Relaxed surfaces of Gd2Ti2O7 (Fd-3m)

Miller indices refer to the conventional cell with roughly a = 10.2 Å. A slab's termination, or an adsorbate's site, needn't be the most stable one. Unless it was free, the lattice is the bulk crystal's, which may come from another functional.

A (211) slab (20 Gd, 70 O and 20 Ti atoms), relaxed in r2SCAN with the first 52 atoms held:
110
Lattice="7.1967 0 0 0 17.6283 0 0 0 27.4507" pbc="T T F"
O 1.799 5.42 11.451
O 1.799 9.828 11.451
Gd 1.799 2.938 11.845
Ti 5.398 2.938 11.845
O 5.398 9.549 11.845
Ti 1.799 11.752 11.845
Gd 5.398 11.752 11.845
O 5.398 13.956 11.845
O 1.799 0.456 12.239
O 1.799 13.677 12.239
O 3.94 1.925 12.687
O 6.855 1.925 12.687
O 3.94 6.332 12.687
O 6.855 6.332 12.687
Ti 0 0 12.884
Ti 3.598 0 12.884
Gd 0 8.814 12.884
Gd 3.598 8.814 12.884
O 0.342 11.297 13.081
O 3.257 11.297 13.081
O 0.342 15.704 13.081
O 3.257 15.704 13.081
O 5.398 3.951 13.528
O 5.398 17.173 13.528
O 1.799 3.673 13.923
Gd 1.799 5.876 13.923
Ti 5.398 5.876 13.923
O 1.799 8.08 13.923
Ti 1.799 14.69 13.923
Gd 5.398 14.69 13.923
O 5.398 7.801 14.317
O 5.398 12.208 14.317
O 0.342 0.456 14.764
O 3.257 0.456 14.764
O 0.342 13.677 14.764
O 3.257 13.677 14.764
Gd 0 2.938 14.961
Gd 3.598 2.938 14.961
Ti 0 11.752 14.961
Ti 3.598 11.752 14.961
O 3.94 5.42 15.158
O 6.855 5.42 15.158
O 3.94 9.828 15.158
O 6.855 9.828 15.158
O 1.799 11.297 15.606
O 1.799 15.704 15.606
Ti 1.799 0 16
Gd 5.398 0 16
O 5.398 2.204 16
Gd 1.799 8.814 16
Ti 5.398 8.814 16
O 5.398 15.425 16
O 5.476 3.411 7.686
O 6.948 0.312 8.645
O 3.888 0.514 8.701
Gd 7.013 2.459 8.693
Gd 3.835 2.894 8.85
O 3.284 9.246 8.794
O 3.044 5.292 9.003
O 5.362 15.54 9.509
Ti 5.382 17.358 9.608
Gd 5.184 8.416 9.736
O 1.796 2.295 9.753
O 1.807 15.428 9.778
Gd 1.932 17.583 9.853
Ti 2.044 8.776 9.962
O 0.386 7.795 10.121
O 5.435 6.322 10.22
O 5.468 1.974 10.257
Ti 3.539 5.677 10.593
O 0.245 12.175 10.728
O 3.369 12.216 10.739
O 3.29 7.751 10.789
Gd 3.536 14.588 10.805
Gd 0.023 14.718 10.807
O 6.858 4.084 10.93
Ti 7.175 5.859 10.928
O 3.941 3.92 11.053
O 3.975 17.191 11.11
O 6.796 17.176 11.121
O 1.84 6.399 16.294
O 1.707 2.111 16.387
Ti 3.67 5.945 16.832
O 3.927 7.743 16.844
O 3.859 12.321 16.815
Ti 7.153 5.966 16.934
O 6.961 7.774 16.893
O 7.006 12.113 16.946
Gd 0.009 14.401 16.961
O 3.307 4.008 17.168
O 0.201 17.308 17.336
O 3.267 17.407 17.304
O 5.416 10.035 17.375
Gd 3.727 14.779 17.475
O 5.417 5.387 17.6
Gd 1.987 11.824 17.93
Ti 1.838 3.081 17.983
O 0.822 4.657 17.963
Ti 5.127 11.808 18.04
O 1.819 13.868 18.119
Gd 5.113 3.054 18.237
O 5.494 13.705 18.316
O 0.138 2.271 18.613
Ti 7.194 0.499 18.944
Ti 3.391 0.02 19.148
O 5.295 0.71 19.068
O 3.125 2.332 19.06
O 3.808 11.434 19.175
O 3.783 16.025 19.437
O 1.549 0.108 19.767
